Relaxed surfaces of GeScTe (P4/nmm)

Miller indices refer to the conventional cell with roughly a = 4.0 Å, c = 8.6 Å. A slab's termination, or an adsorbate's site, needn't be the most stable one. Unless it was free, the lattice is the bulk crystal's, which may come from another functional.

A (001) slab (4 Ge, 4 Sc and 4 Te atoms), relaxed in r2SCAN+rVV10:
12
Lattice="3.8552 0 0 0 3.8552 0 0 0 30.31" pbc="T T F"
Te 2.891 2.891 7.289
Sc 0.964 0.964 8.424
Ge 2.891 0.964 10.724
Ge 0.964 2.891 10.724
Sc 2.891 2.891 12.982
Te 0.964 0.964 14.009
Te 2.891 2.891 16.301
Sc 0.964 0.964 17.328
Ge 2.891 0.964 19.586
Ge 0.964 2.891 19.586
Sc 2.891 2.891 21.886
Te 0.964 0.964 23.021
